Relaxed structures from a DFT study of Au on Mg's site in MgO (Fm-3m)

They can include metastable forms and reference structures, such as a clean host or a free molecule. Learned potentials proposed many of the starting structures, and made any amorphous part.

A periodic cell (AuMg79O80, charge +1, net moment 2 μB), relaxed in HSE06:
160
Lattice="4.2019 8.4039 -8.4039 8.4039 8.4039 4.2019 8.4039 -8.4039 4.2019" pbc="T T T"
Mg 4.201 6.269 -6.269
O 6.293 6.311 -6.312
Mg 6.335 8.404 -6.269
O 8.397 2.102 -4.203
Mg 10.471 2.136 -4.202
O 2.1 4.202 -4.202
Mg 4.2 4.196 -4.195
O 6.299 4.205 -4.203
Mg 8.396 4.209 -4.203
O 10.504 4.209 -4.203
O 4.2 6.303 -4.196
Mg 6.303 6.301 -4.195
O 8.4 6.305 -4.205
Mg 10.501 6.31 -4.203
O 6.3 8.404 -4.197
Mg 8.408 8.404 -4.197
O 10.504 8.404 -4.202
O 8.4 10.504 -4.205
Mg 10.501 10.499 -4.203
O 10.504 12.6 -4.203
Mg 6.302 0 -2.101
O 8.399 0 -2.103
Mg 10.471 0 -2.068
O 2.091 2.093 -2.092
Mg 4.208 2.104 -2.101
O 6.302 2.102 -2.101
Mg 8.397 2.104 -2.101
O 10.513 2.093 -2.11
Mg 12.605 2.136 -2.067
O 14.697 2.093 -2.11
O 4.2 4.2 -2.098
Mg 6.302 4.202 -2.101
O 8.405 4.2 -2.104
Mg 10.502 4.21 -2.1
O 12.604 4.209 -2.1
Mg 14.707 4.21 -2.099
O 6.302 6.303 -2.101
Mg 8.403 6.299 -2.107
O 10.503 6.305 -2.103
Mg 12.604 6.31 -2.097
O 14.704 6.305 -2.1
Mg 16.8 6.301 -2.103
Mg 6.302 8.404 -2.101
O 8.404 8.404 -2.109
Mg 10.509 8.404 -2.107
O 12.605 8.404 -2.1
Mg 14.7 8.404 -2.106
O 16.802 8.404 -2.101
Mg 8.403 10.51 -2.107
O 10.503 10.504 -2.103
Mg 12.604 10.499 -2.097
O 14.704 10.504 -2.1
Mg 16.8 10.507 -2.103
Mg 10.502 12.599 -2.1
O 12.604 12.6 -2.1
Mg 14.707 12.599 -2.099
O 12.605 0 -2.033
Mg 8.405 8.404 -0.052
Mg 6.309 -2.105 0
O 8.407 -2.099 -0.004
Mg 10.502 -2.102 0.007
Au -0.001 0 0
O 2.168 0 0.001
Mg 4.253 0 0.002
O 6.31 0 0
Mg 8.399 0 0.005
O 10.504 0 0.005
Mg 2.134 2.136 0.001
O 4.207 2.102 0.001
Mg 6.309 2.106 0
O 8.407 2.1 -0.004
Mg 10.502 2.103 0.007
O 12.604 2.102 0.006
Mg 14.706 2.104 0.007
Mg 4.209 4.209 0.001
O 6.305 4.205 0.002
Mg 8.404 4.196 -0.007
O 10.504 4.202 0
Mg 12.604 4.209 0.007
O 14.703 4.2 -0.001
Mg 16.8 4.196 -0.001
Mg 6.302 6.301 -0.006
O 8.404 6.303 -0.006
Mg 10.506 6.301 -0.007
O 12.602 6.305 0.004
Mg 14.7 6.299 0
O 16.801 6.303 -0.001
Mg 18.875 6.269 0
O 10.504 8.404 -0.005
Mg 12.61 8.404 -0.005
O 14.698 8.404 0
Mg 16.755 8.404 -0.002
O 18.84 8.404 0
Mg 10.506 10.507 -0.007
O 12.602 10.504 0.004
Mg 14.7 10.51 0
Mg 12.603 0 0.052
O 8.404 8.404 2.033
O 4.201 -4.201 2.101
Mg 6.301 -4.194 2.099
O 8.404 -4.195 2.101
Mg 10.507 -4.194 2.1
Mg 4.208 -2.102 2.103
O 6.304 -2.099 2.1
Mg 8.404 -2.094 2.097
O 10.505 -2.099 2.103
Mg 12.605 -2.105 2.108
O 4.206 0 2.101
Mg 6.308 0 2.106
O 8.404 0 2.101
Mg 10.499 0 2.107
O 12.605 0 2.109
Mg 4.208 2.103 2.103
O 6.304 2.1 2.1
Mg 8.404 2.095 2.097
O 10.505 2.1 2.103
Mg 12.605 2.106 2.107
O 14.706 2.102 2.101
O 4.201 4.202 2.101
Mg 6.301 4.195 2.099
O 8.404 4.196 2.101
Mg 10.507 4.195 2.1
O 12.604 4.205 2.104
Mg 14.706 4.202 2.101
O 16.809 4.205 2.098
O 6.312 6.311 2.11
Mg 8.404 6.269 2.068
O 10.495 6.311 2.11
Mg 12.612 6.301 2.101
O 14.706 6.303 2.101
Mg 16.801 6.301 2.101
O 18.917 6.312 2.092
Mg 10.538 8.404 2.068
O 12.61 8.404 2.103
O 8.403 -6.234 4.202
O 10.505 -4.195 4.203
Mg 8.403 -4.148 4.202
O 8.403 -2.092 4.202
Mg 10.508 -2.094 4.203
O 12.609 -2.099 4.205
Mg 8.403 0 4.202
O 10.505 0 4.203
Mg 12.6 0 4.198
O 14.708 0 4.198
O 8.403 2.093 4.202
Mg 10.508 2.095 4.203
O 12.609 2.1 4.205
Mg 14.706 2.104 4.196
O 16.808 2.102 4.196
Mg 8.403 4.149 4.202
O 10.505 4.196 4.203
Mg 12.613 4.196 4.203
O 14.709 4.2 4.204
Mg 16.808 4.209 4.195
O 8.403 6.234 4.202
Mg 10.538 6.269 4.203
O 12.611 6.303 4.203
Mg 14.673 0 6.269
O 14.715 2.093 6.312
Mg 16.808 2.136 6.269

A periodic cell (AuMg79O80, net moment 1 μB), relaxed in HSE06:
160
Lattice="4.2019 8.4039 -8.4039 8.4039 8.4039 4.2019 8.4039 -8.4039 4.2019" pbc="T T T"
O 8.401 4.227 -6.262
Mg 4.203 6.298 -6.311
O 6.302 6.303 -6.303
Mg 8.401 6.308 -6.294
Mg 6.302 8.404 -6.318
O 8.395 2.101 -4.181
Mg 10.504 2.101 -4.202
O 2.101 4.202 -4.201
Mg 4.2 4.202 -4.203
O 6.298 4.207 -4.191
Mg 8.401 4.218 -4.188
O 10.504 4.211 -4.202
O 4.201 6.302 -4.208
Mg 6.298 6.307 -4.201
O 8.4 6.316 -4.193
Mg 10.504 6.31 -4.202
O 6.295 8.413 -4.202
Mg 8.402 8.41 -4.201
O 10.504 8.408 -4.202
O 8.406 10.505 -4.207
Mg 10.504 10.505 -4.202
O 12.602 10.505 -4.196
O 10.504 12.602 -4.202
Mg 12.61 2.101 -2.196
Mg 6.305 0 -2.098
O 8.404 -0.005 -2.098
Mg 10.508 -0.002 -2.114
O 12.608 -0.025 -2.141
O 2.102 2.101 -2.102
Mg 4.201 2.101 -2.101
O 6.3 2.101 -2.099
Mg 8.401 2.101 -2.104
O 10.484 2.101 -2.137
O 14.733 2.101 -2.141
O 4.201 4.2 -2.101
Mg 6.305 4.203 -2.098
O 8.404 4.207 -2.098
Mg 10.508 4.204 -2.114
O 12.608 4.227 -2.141
Mg 14.706 4.202 -2.116
O 6.305 6.301 -2.098
Mg 8.406 6.305 -2.097
O 10.504 6.305 -2.101
Mg 12.607 6.308 -2.11
O 14.706 6.303 -2.101
Mg 16.805 6.298 -2.092
Mg 6.317 8.391 -2.099
O 8.409 8.403 -2.097
Mg 10.507 8.401 -2.099
O 12.605 8.404 -2.101
Mg 14.706 8.404 -2.085
O 16.805 8.379 -2.06
Mg 8.437 10.505 -2.097
O 10.507 10.505 -2.097
Mg 12.602 10.505 -2.093
O 14.68 10.505 -2.06
Mg 10.507 12.609 -2.099
O 12.605 12.606 -2.101
Mg 14.706 12.606 -2.085
Mg 16.802 10.505 -2.005
O 12.607 2.101 -0.263
Mg 6.299 -2.101 0.003
O 8.403 -2.101 0
Mg 10.508 -2.1 -0.003
O 2.105 -0.005 -0.01
Mg 4.203 0 0.002
O 6.302 0 0
Mg 8.403 0.003 -0.003
O 10.512 0.007 -0.002
Mg 12.606 0.014 -0.046
Mg 2.114 2.101 -0.014
O 4.209 2.101 -0.008
Mg 6.301 2.101 -0.006
O 8.401 2.101 -0.009
Mg 10.519 2.101 -0.046
Mg 14.693 2.101 -0.044
Mg 4.203 4.202 0.002
O 6.302 4.202 0
Mg 8.403 4.2 -0.003
O 10.512 4.195 -0.002
Mg 12.606 4.188 -0.046
O 14.699 4.193 0
Mg 16.806 4.196 0.001
Mg 6.299 6.304 0.003
O 8.403 6.303 0
Mg 10.508 6.303 -0.003
O 12.605 6.304 -0.006
Mg 14.701 6.299 0.001
O 16.804 6.29 0.009
Mg 18.908 6.296 0
Mg 8.403 8.406 0.004
O 10.505 8.404 0.001
Mg 12.604 8.404 -0.001
O 14.702 8.399 0.011
Mg 16.805 8.389 0.014
O 18.908 8.395 0
Mg 10.505 10.505 0.007
O 12.597 10.505 0.009
Mg 14.693 10.505 0.015
Mg 6.299 -4.2 2.114
O 8.403 -4.197 2.099
Mg 10.502 -4.201 2.099
O 6.302 -2.099 2.102
Mg 8.4 -2.099 2.098
O 10.502 -2.103 2.098
Mg 12.605 -2.133 2.101
O 12.605 -0.089 2.101
O 4.202 0 2.101
Mg 6.299 -0.003 2.1
O 8.398 -0.001 2.098
Mg 10.49 -0.013 2.1
Mg 4.205 2.101 2.093
O 6.299 2.101 2.098
Mg 8.37 2.101 2.098
O 10.412 2.101 2.099
Au 12.605 2.101 2.101
O 14.798 2.101 2.103
O 4.202 4.202 2.101
Mg 6.299 4.205 2.1
O 8.398 4.203 2.098
Mg 10.49 4.215 2.1
Mg 14.721 4.215 2.103
O 16.812 4.203 2.105
O 12.605 4.292 2.101
O 6.302 6.301 2.102
Mg 8.4 6.301 2.098
O 10.502 6.305 2.098
Mg 12.605 6.335 2.101
O 14.709 6.305 2.104
Mg 16.81 6.301 2.105
O 18.908 6.301 2.101
O 8.403 8.399 2.099
Mg 10.502 8.403 2.099
O 12.605 8.406 2.101
O 8.412 -6.303 4.182
Mg 8.406 -4.186 4.188
O 10.509 -4.197 4.191
O 8.406 -2.088 4.193
Mg 10.509 -2.097 4.202
O 12.606 -2.102 4.209
Mg 8.404 0.006 4.202
O 10.512 0.009 4.203
Mg 12.605 0.014 4.248
O 14.699 0.007 4.204
Mg 10.517 2.101 4.247
Mg 14.691 2.101 4.248
O 16.81 2.101 4.212
Mg 8.404 4.196 4.202
O 10.512 4.193 4.203
Mg 12.605 4.188 4.248
O 14.699 4.195 4.204
Mg 16.807 4.2 4.206
O 8.406 6.29 4.193
Mg 10.509 6.299 4.202
O 12.606 6.304 4.209
Mg 8.406 8.389 4.188
O 12.604 2.101 4.465
Mg 14.703 -0.002 6.316
O 14.726 2.101 6.34
Mg 16.809 2.101 6.307

A periodic cell (AuMg79O80, charge -1), relaxed in HSE06:
160
Lattice="4.2019 8.4039 -8.4039 8.4039 8.4039 4.2019 8.4039 -8.4039 4.2019" pbc="T T T"
O 8.4 4.223 -6.275
Mg 4.205 6.302 -6.307
O 6.302 6.303 -6.303
Mg 8.399 6.305 -6.299
Mg 6.297 8.408 -6.302
O 8.402 8.405 -6.296
Mg 8.403 10.505 -6.298
O 8.398 2.101 -4.189
Mg 10.504 2.101 -4.202
O 2.104 4.198 -4.201
Mg 4.203 4.197 -4.212
O 6.302 4.198 -4.198
Mg 8.404 4.213 -4.194
O 10.504 4.206 -4.202
O 4.202 6.275 -4.223
Mg 6.297 6.302 -4.196
O 8.403 6.308 -4.198
Mg 10.504 6.303 -4.202
O 6.3 8.405 -4.199
Mg 8.403 8.408 -4.193
O 10.504 8.401 -4.202
O 8.429 10.505 -4.218
Mg 10.504 10.505 -4.202
O 12.579 10.505 -4.185
O 10.504 12.61 -4.202
Mg 12.609 2.101 -2.17
Mg 6.313 0.006 -2.099
O 8.41 0.002 -2.099
Mg 10.513 0.004 -2.1
O 12.608 -0.021 -2.128
O 2.103 2.101 -2.096
Mg 4.201 2.101 -2.101
O 6.299 2.101 -2.106
Mg 8.408 2.101 -2.1
O 10.488 2.101 -2.127
O 14.73 2.101 -2.126
O 4.201 4.184 -2.101
Mg 6.313 4.197 -2.099
O 8.41 4.201 -2.099
Mg 10.513 4.198 -2.1
O 12.608 4.223 -2.128
Mg 14.701 4.199 -2.101
O 16.806 4.201 -2.094
O 6.324 6.275 -2.1
Mg 8.407 6.302 -2.097
O 10.508 6.298 -2.101
Mg 12.609 6.305 -2.105
O 14.706 6.303 -2.101
Mg 16.803 6.302 -2.097
O 8.431 8.383 -2.098
Mg 10.512 8.393 -2.101
O 12.606 8.405 -2.107
Mg 14.711 8.408 -2.101
O 16.804 8.383 -2.074
Mg 8.473 10.505 -2.097
O 10.517 10.505 -2.095
Mg 12.606 10.505 -2.105
O 14.682 10.505 -2.075
Mg 10.512 12.617 -2.101
O 12.606 12.605 -2.107
Mg 14.711 12.602 -2.101
Mg 16.803 10.505 -2.032
O 12.607 2.101 -0.233
Mg 6.297 -2.1 -0.005
O 8.403 -2.101 0
Mg 10.51 -2.102 0.005
O 2.101 0.004 -0.004
Mg 4.2 0.006 0.011
O 6.298 0.004 0
Mg 8.403 0.004 0.005
O 10.507 0.001 0.002
Mg 12.606 0.007 0.009
Mg 2.109 2.101 -0.004
O 4.206 2.101 -0.003
Mg 6.298 2.101 -0.008
O 8.378 2.101 -0.024
Mg 10.514 2.101 0.008
Mg 14.698 2.101 0.011
Mg 4.2 4.197 0.011
O 6.298 4.198 0
Mg 8.403 4.199 0.005
O 10.507 4.201 0.002
Mg 12.606 4.195 0.009
O 14.704 4.201 0.003
Mg 16.807 4.198 0.009
Mg 6.297 6.302 -0.005
O 8.403 6.303 0
Mg 10.51 6.304 0.005
O 12.606 6.331 -0.021
Mg 14.701 6.304 0.006
O 16.807 6.298 0.004
Mg 18.908 6.303 0
Mg 8.403 8.408 -0.005
O 10.508 8.408 0.001
Mg 12.607 8.41 -0.01
O 14.706 8.408 0.004
Mg 16.807 8.393 0.008
O 18.908 8.401 0
Mg 10.509 10.505 0.009
O 12.6 10.505 0.003
Mg 14.698 10.505 0.005
Mg 6.293 -4.206 2.101
O 8.397 -4.203 2.1
Mg 10.493 -4.207 2.1
Mg 12.605 -2.173 2.101
O 6.298 -2.106 2.101
Mg 8.399 -2.102 2.097
O 10.483 -2.129 2.1
O 12.605 -0.237 2.101
Mg 6.294 -0.011 2.102
O 8.376 -0.021 2.098
Mg 10.513 0.007 2.1
Mg 14.697 0.007 2.102
O 6.29 2.101 2.096
Mg 8.334 2.101 2.097
O 10.27 2.101 2.1
Au 12.605 2.101 2.101
O 14.94 2.101 2.103
Mg 6.294 4.213 2.102
O 8.376 4.223 2.098
Mg 10.513 4.195 2.1
Mg 14.697 4.195 2.102
O 16.834 4.223 2.104
O 12.605 4.439 2.101
O 6.298 6.308 2.101
Mg 8.399 6.305 2.097
O 10.483 6.331 2.1
O 14.728 6.331 2.102
Mg 16.811 6.305 2.105
O 18.912 6.308 2.101
Mg 12.605 6.375 2.101
O 8.397 8.405 2.1
Mg 10.493 8.41 2.1
O 12.605 8.422 2.101
O 8.409 -6.303 4.19
Mg 8.403 -4.191 4.195
O 10.504 -4.205 4.198
O 8.403 -2.096 4.199
Mg 10.509 -2.102 4.197
O 12.604 -2.129 4.224
Mg 8.403 0.004 4.193
O 10.506 0.001 4.199
Mg 12.604 0.007 4.193
O 14.703 0.001 4.2
Mg 10.512 2.101 4.192
Mg 14.696 2.101 4.194
O 16.833 2.101 4.226
Mg 8.403 4.198 4.193
O 10.506 4.201 4.199
Mg 12.604 4.195 4.193
O 14.703 4.201 4.2
Mg 16.807 4.199 4.197
O 8.403 6.298 4.198
Mg 10.509 6.304 4.197
O 12.604 6.331 4.224
Mg 8.403 8.393 4.195
O 12.603 2.101 4.435
Mg 14.697 0.004 6.303
O 14.722 2.101 6.329
Mg 16.803 2.101 6.303

A periodic cell (AuMg79O80, charge +1, net moment 2 μB), relaxed in DD-r2SCAN (33.3% exact exchange):
160
Lattice="4.1658 8.3316 -8.3316 8.3316 8.3316 4.1658 8.3316 -8.3316 4.1658" pbc="T T T"
O 6.239 6.257 -6.257
Mg 4.165 6.213 -6.214
Mg 6.282 8.332 -6.214
O 8.325 2.084 -4.166
Mg 10.379 2.118 -4.166
O 2.082 4.166 -4.165
Mg 4.164 4.159 -4.158
O 6.245 4.168 -4.167
Mg 8.324 4.172 -4.166
O 10.413 4.172 -4.166
O 4.164 6.248 -4.16
Mg 6.249 6.246 -4.159
O 8.327 6.25 -4.169
Mg 10.411 6.255 -4.166
O 6.246 8.332 -4.161
Mg 8.337 8.332 -4.161
O 10.413 8.332 -4.166
O 8.327 10.413 -4.169
Mg 10.411 10.408 -4.166
O 10.413 12.491 -4.166
Mg 6.248 0 -2.082
O 8.327 0 -2.084
O 2.073 2.075 -2.073
Mg 4.172 2.085 -2.083
O 6.248 2.083 -2.082
Mg 8.324 2.085 -2.082
O 10.423 2.075 -2.092
O 14.57 2.075 -2.091
O 4.164 4.164 -2.079
Mg 6.248 4.166 -2.082
O 8.333 4.164 -2.086
Mg 10.412 4.173 -2.081
O 12.496 4.172 -2.082
Mg 14.581 4.173 -2.08
O 6.248 6.248 -2.082
Mg 8.331 6.245 -2.089
O 10.413 6.25 -2.084
O 14.578 6.25 -2.082
Mg 16.656 6.247 -2.085
Mg 12.496 6.255 -2.079
Mg 6.248 8.332 -2.082
O 8.331 8.332 -2.09
Mg 10.419 8.332 -2.088
O 12.496 8.332 -2.082
Mg 14.574 8.332 -2.087
O 16.658 8.332 -2.083
Mg 8.331 10.419 -2.089
O 10.413 10.413 -2.084
Mg 12.496 10.408 -2.079
O 14.578 10.413 -2.082
Mg 16.656 10.416 -2.085
Mg 10.412 12.49 -2.081
O 12.496 12.491 -2.082
Mg 14.581 12.49 -2.08
Mg 10.38 0 -2.049
O 12.496 0 -2.017
Mg 12.496 2.118 -2.048
Mg 6.254 -2.087 0
O 8.334 -2.082 -0.003
Mg 10.412 -2.085 0.007
Au -0.001 0 0
O 2.147 0 0.001
Mg 4.213 0 0.002
O 6.255 0 0.001
Mg 8.326 0 0.006
O 10.414 0 0.005
Mg 12.495 0 0.049
Mg 2.117 2.118 0.001
O 4.171 2.084 0.002
Mg 6.254 2.087 0.001
O 8.334 2.082 -0.003
Mg 10.412 2.085 0.007
O 12.496 2.084 0.006
Mg 14.58 2.085 0.007
Mg 4.173 4.172 0.001
O 6.251 4.168 0.002
Mg 8.332 4.159 -0.007
O 10.414 4.166 0
Mg 12.496 4.172 0.008
O 14.577 4.164 -0.001
Mg 16.655 4.159 -0.001
Mg 6.248 6.246 -0.006
O 8.332 6.248 -0.005
Mg 10.416 6.247 -0.007
O 12.493 6.25 0.004
Mg 14.574 6.245 0
O 16.657 6.248 -0.001
Mg 18.711 6.214 0
Mg 8.333 8.332 -0.048
O 10.414 8.332 -0.004
Mg 12.501 8.332 -0.005
O 14.572 8.332 0
Mg 16.615 8.332 -0.001
O 18.68 8.332 0
Mg 10.416 10.416 -0.007
O 12.493 10.413 0.004
Mg 14.574 10.419 0
Mg 8.331 6.214 2.049
O 8.331 8.332 2.018
Mg 10.448 8.332 2.05
O 4.165 -4.166 2.083
Mg 6.247 -4.158 2.081
O 8.332 -4.16 2.083
Mg 10.416 -4.158 2.082
Mg 4.172 -2.085 2.085
O 6.25 -2.082 2.082
Mg 8.332 -2.076 2.08
O 10.415 -2.082 2.085
Mg 12.497 -2.087 2.089
O 4.17 0 2.083
Mg 6.254 0 2.088
O 8.331 0 2.083
Mg 10.409 0 2.089
O 12.496 0 2.091
Mg 4.172 2.085 2.085
O 6.25 2.082 2.082
Mg 8.332 2.076 2.08
O 10.415 2.082 2.085
Mg 12.497 2.087 2.089
O 14.58 2.083 2.083
O 4.165 4.166 2.083
Mg 6.247 4.158 2.081
O 8.332 4.16 2.083
Mg 10.416 4.158 2.082
O 12.495 4.168 2.086
Mg 14.58 4.166 2.083
O 16.664 4.168 2.08
Mg 12.503 6.246 2.083
O 14.58 6.248 2.083
Mg 16.656 6.246 2.084
O 6.257 6.257 2.092
O 10.405 6.257 2.093
O 18.754 6.257 2.074
O 12.501 8.332 2.085
O 8.331 -6.183 4.166
O 10.415 -4.16 4.167
Mg 8.331 -4.116 4.166
O 8.331 -2.075 4.166
Mg 10.417 -2.076 4.167
O 12.5 -2.082 4.17
Mg 8.331 0 4.166
O 10.414 0 4.167
Mg 12.491 0 4.162
O 14.581 0 4.162
O 8.331 2.075 4.166
Mg 10.417 2.077 4.167
O 12.5 2.082 4.17
Mg 14.579 2.085 4.16
O 16.664 2.084 4.16
Mg 8.331 4.116 4.166
O 10.415 4.16 4.167
Mg 12.504 4.159 4.167
O 14.583 4.164 4.168
Mg 16.663 4.172 4.159
O 8.331 6.183 4.166
Mg 10.448 6.214 4.167
O 12.502 6.248 4.167
Mg 14.546 0 6.215
Mg 16.663 2.118 6.215
O 14.589 2.075 6.258

A periodic cell (AuMg79O80, net moment 1 μB), relaxed in DD-r2SCAN (33.3% exact exchange):
160
Lattice="4.1658 8.3316 -8.3316 8.3316 8.3316 4.1658 8.3316 -8.3316 4.1658" pbc="T T T"
Mg 4.167 6.244 -6.257
Mg 6.248 8.332 -6.263
O 8.328 4.19 -6.208
O 6.248 6.249 -6.248
Mg 8.329 6.254 -6.239
Mg 10.414 2.083 -4.165
O 2.083 4.166 -4.165
Mg 4.164 4.166 -4.167
O 6.244 4.17 -4.154
Mg 8.328 4.181 -4.151
O 10.414 4.174 -4.165
O 4.165 6.247 -4.172
Mg 6.244 6.252 -4.165
O 8.328 6.261 -4.156
Mg 10.414 6.255 -4.165
O 6.241 8.34 -4.165
Mg 8.33 8.338 -4.165
O 10.414 8.335 -4.165
O 8.334 10.415 -4.171
Mg 10.414 10.415 -4.165
O 12.494 10.415 -4.159
O 10.414 12.494 -4.165
O 8.323 2.083 -4.144
Mg 12.502 2.083 -2.176
Mg 6.25 -0.001 -2.08
O 8.332 -0.005 -2.079
Mg 10.417 -0.002 -2.095
O 12.499 -0.024 -2.122
O 2.084 2.083 -2.084
Mg 4.165 2.083 -2.082
O 6.246 2.083 -2.081
Mg 8.329 2.083 -2.085
O 10.394 2.083 -2.118
O 14.605 2.083 -2.122
O 4.165 4.164 -2.082
Mg 6.25 4.166 -2.08
O 8.332 4.171 -2.079
Mg 10.417 4.167 -2.095
O 12.499 4.19 -2.122
Mg 14.58 4.166 -2.097
O 6.251 6.246 -2.079
Mg 8.334 6.25 -2.079
O 14.58 6.249 -2.082
Mg 16.661 6.244 -2.073
O 10.414 6.251 -2.083
Mg 12.498 6.254 -2.091
Mg 6.264 8.317 -2.081
O 8.336 8.33 -2.079
Mg 10.417 8.329 -2.081
O 12.496 8.332 -2.082
Mg 14.58 8.332 -2.067
Mg 8.362 10.415 -2.079
O 10.416 10.415 -2.079
Mg 12.493 10.415 -2.074
Mg 10.417 12.5 -2.081
O 12.496 12.497 -2.082
Mg 14.58 12.497 -2.067
O 16.66 8.307 -2.042
O 14.554 10.415 -2.042
Mg 16.658 10.415 -1.988
O 12.498 2.083 -0.259
Mg 6.244 -2.083 0.004
O 8.331 -2.083 0.001
Mg 10.417 -2.083 -0.002
O 2.087 -0.004 -0.01
Mg 4.166 0 0.002
O 6.248 0 0
Mg 8.331 0.002 -0.002
O 10.421 0.007 -0.001
Mg 12.497 0.011 -0.046
Mg 2.095 2.083 -0.014
O 4.173 2.083 -0.007
Mg 6.247 2.083 -0.005
O 8.328 2.083 -0.009
Mg 10.426 2.083 -0.046
Mg 14.569 2.083 -0.045
Mg 4.166 4.166 0.002
O 6.248 4.166 0
Mg 8.331 4.164 -0.002
O 10.421 4.159 -0.001
Mg 12.497 4.154 -0.046
O 14.572 4.157 0
Mg 16.662 4.16 0.001
Mg 6.244 6.249 0.004
O 8.331 6.249 0.001
Mg 10.417 6.248 -0.002
Mg 14.575 6.245 0.001
O 16.66 6.236 0.009
Mg 18.745 6.242 0.001
O 12.496 6.25 -0.007
Mg 8.331 8.334 0.004
O 10.414 8.331 0.001
Mg 12.495 8.331 -0.001
O 14.575 8.327 0.011
Mg 16.66 8.317 0.015
O 18.745 8.323 0.001
Mg 10.415 10.415 0.007
O 12.489 10.415 0.009
Mg 14.567 10.415 0.015
Mg 6.245 -4.164 2.096
O 8.33 -4.161 2.081
Mg 10.412 -4.165 2.081
O 6.248 -2.081 2.084
Mg 8.328 -2.082 2.08
O 10.411 -2.085 2.081
Mg 12.497 -2.112 2.084
O 12.497 -0.088 2.084
O 4.166 0 2.084
Mg 6.245 -0.003 2.083
O 8.325 -0.001 2.08
Mg 10.398 -0.014 2.082
Mg 4.169 2.083 2.075
O 6.245 2.083 2.08
Mg 8.3 2.083 2.081
O 10.323 2.083 2.082
Au 12.497 2.083 2.084
O 14.67 2.083 2.085
O 4.166 4.166 2.084
Mg 6.245 4.169 2.083
O 8.325 4.167 2.08
Mg 10.398 4.18 2.082
Mg 14.595 4.18 2.085
O 16.668 4.167 2.087
O 12.497 4.254 2.084
O 6.248 6.247 2.084
Mg 8.328 6.248 2.08
Mg 16.666 6.248 2.087
O 18.746 6.247 2.083
O 10.411 6.251 2.081
Mg 12.497 6.278 2.084
O 14.583 6.251 2.086
O 8.33 8.327 2.081
Mg 10.412 8.331 2.081
O 12.497 8.333 2.084
O 8.339 -6.249 4.145
Mg 8.334 -4.151 4.152
O 10.418 -4.161 4.156
O 8.334 -2.07 4.158
Mg 10.418 -2.079 4.166
O 12.497 -2.084 4.174
Mg 8.332 0.006 4.166
O 10.421 0.009 4.167
Mg 12.496 0.011 4.213
O 14.572 0.007 4.168
Mg 10.425 2.083 4.212
Mg 14.567 2.083 4.213
O 16.665 2.083 4.176
Mg 8.332 4.16 4.166
O 10.421 4.157 4.167
Mg 12.496 4.154 4.213
O 14.572 4.159 4.168
Mg 16.663 4.164 4.17
O 8.334 6.236 4.158
Mg 10.418 6.245 4.166
O 12.497 6.25 4.174
Mg 8.334 8.317 4.152
O 12.495 2.083 4.426
Mg 14.576 -0.002 6.262
O 14.599 2.083 6.285
Mg 16.665 2.083 6.252
